Relaxed surfaces of Hf2ZrSnN (Cmcm)

Miller indices refer to the conventional cell with roughly a = 3.4 Å, b = 11.7 Å, c = 9.2 Å. A slab's termination, or an adsorbate's site, needn't be the most stable one. Unless it was free, the lattice is the bulk crystal's, which may come from another functional.

A (010) slab (8 Hf, 4 N, 4 Sn and 4 Zr atoms), relaxed in r2SCAN:
20
Lattice="3.4061 0 0 0 9.0087 0 0 0 26.6309" pbc="T T F"
Sn 0 6.757 7.471
Hf 1.703 4.869 9.008
Hf 1.703 8.644 9.008
Zr 0 2.252 9.946
N 0 0.022 10.399
N 0 4.482 10.399
Zr 0 6.757 10.826
Hf 1.703 0.357 11.84
Hf 1.703 4.147 11.84
Sn 0 2.252 13.349
Sn 1.703 6.757 13.282
Hf 0 4.862 14.79
Hf 0 8.652 14.79
Zr 1.703 2.252 15.805
N 1.703 4.526 16.232
N 1.703 8.987 16.232
Zr 1.703 6.757 16.685
Hf 0 0.365 17.623
Hf 0 4.139 17.623
Sn 1.703 2.252 19.16

A (010) slab with H added as an adsorbate (1 H, 16 Hf, 8 N, 8 Sn and 8 Zr atoms), relaxed in r2SCAN with the first 22 atoms held:
41
Lattice="6.8122 0 0 0 9.0087 0 0 0 26.6309" pbc="T T F"
Sn 0 6.757 6.221
Sn 3.406 6.757 6.221
Hf 1.703 4.869 7.758
Hf 5.109 4.869 7.758
Hf 1.703 8.644 7.758
Hf 5.109 8.644 7.758
Zr 0 2.252 8.696
Zr 3.406 2.252 8.696
N 0 0.022 9.149
N 3.406 0.022 9.149
N 0 4.482 9.149
N 3.406 4.482 9.149
Zr 0 6.757 9.576
Zr 3.406 6.757 9.576
Hf 1.703 0.357 10.59
Hf 5.109 0.357 10.59
Hf 1.703 4.147 10.59
Hf 5.109 4.147 10.59
Sn 1.703 6.757 12.032
Sn 5.109 6.757 12.032
Sn 0 2.252 12.099
Sn 3.406 2.252 12.099
Hf 0 4.87 13.548
Hf 3.406 4.862 13.533
Hf 0 8.66 13.546
Hf 3.406 8.625 13.573
Zr 1.711 2.26 14.537
Zr 5.101 2.26 14.537
N 1.714 4.534 14.969
N 5.098 4.534 14.969
N 1.697 8.993 15.004
N 5.115 8.993 15.004
Zr 1.649 6.756 15.502
Zr 5.164 6.756 15.502
Hf 0 0.44 16.384
Hf 3.406 0.409 16.375
Hf 0 4.099 16.354
Hf 3.406 4.162 16.369
H 0 7.446 16.679
Sn 1.726 2.281 17.927
Sn 5.086 2.281 17.927

A (010) slab with H added as an adsorbate (1 H, 16 Hf, 8 N, 8 Sn and 8 Zr atoms), relaxed in r2SCAN with the first 22 atoms held:
41
Lattice="6.8122 0 0 0 9.0087 0 0 0 26.6309" pbc="T T F"
Sn 0 6.757 6.221
Sn 3.406 6.757 6.221
Hf 1.703 4.869 7.758
Hf 5.109 4.869 7.758
Hf 1.703 8.644 7.758
Hf 5.109 8.644 7.758
Zr 0 2.252 8.696
Zr 3.406 2.252 8.696
N 0 0.022 9.149
N 3.406 0.022 9.149
N 0 4.482 9.149
N 3.406 4.482 9.149
Zr 0 6.757 9.576
Zr 3.406 6.757 9.576
Hf 1.703 0.357 10.59
Hf 5.109 0.357 10.59
Hf 1.703 4.147 10.59
Hf 5.109 4.147 10.59
Sn 1.703 6.757 12.032
Sn 5.109 6.757 12.032
Sn 0 2.252 12.099
Sn 3.406 2.252 12.099
Hf 0.008 4.855 13.535
Hf 3.398 4.855 13.535
Hf 3.415 8.659 13.548
Hf 6.803 8.659 13.548
Zr 5.109 2.24 14.553
Zr 1.703 2.262 14.565
N 1.703 0.011 14.887
N 1.703 4.549 14.974
N 5.109 4.527 14.958
N 5.109 8.994 15.042
Zr 5.109 6.749 15.398
Zr 1.703 6.79 15.472
Hf 0.062 0.298 16.417
Hf 3.344 0.297 16.417
Hf 3.419 4.138 16.355
Hf 6.799 4.138 16.354
H 1.703 8.104 17.116
Sn 5.109 2.223 17.893
Sn 1.703 2.302 17.897
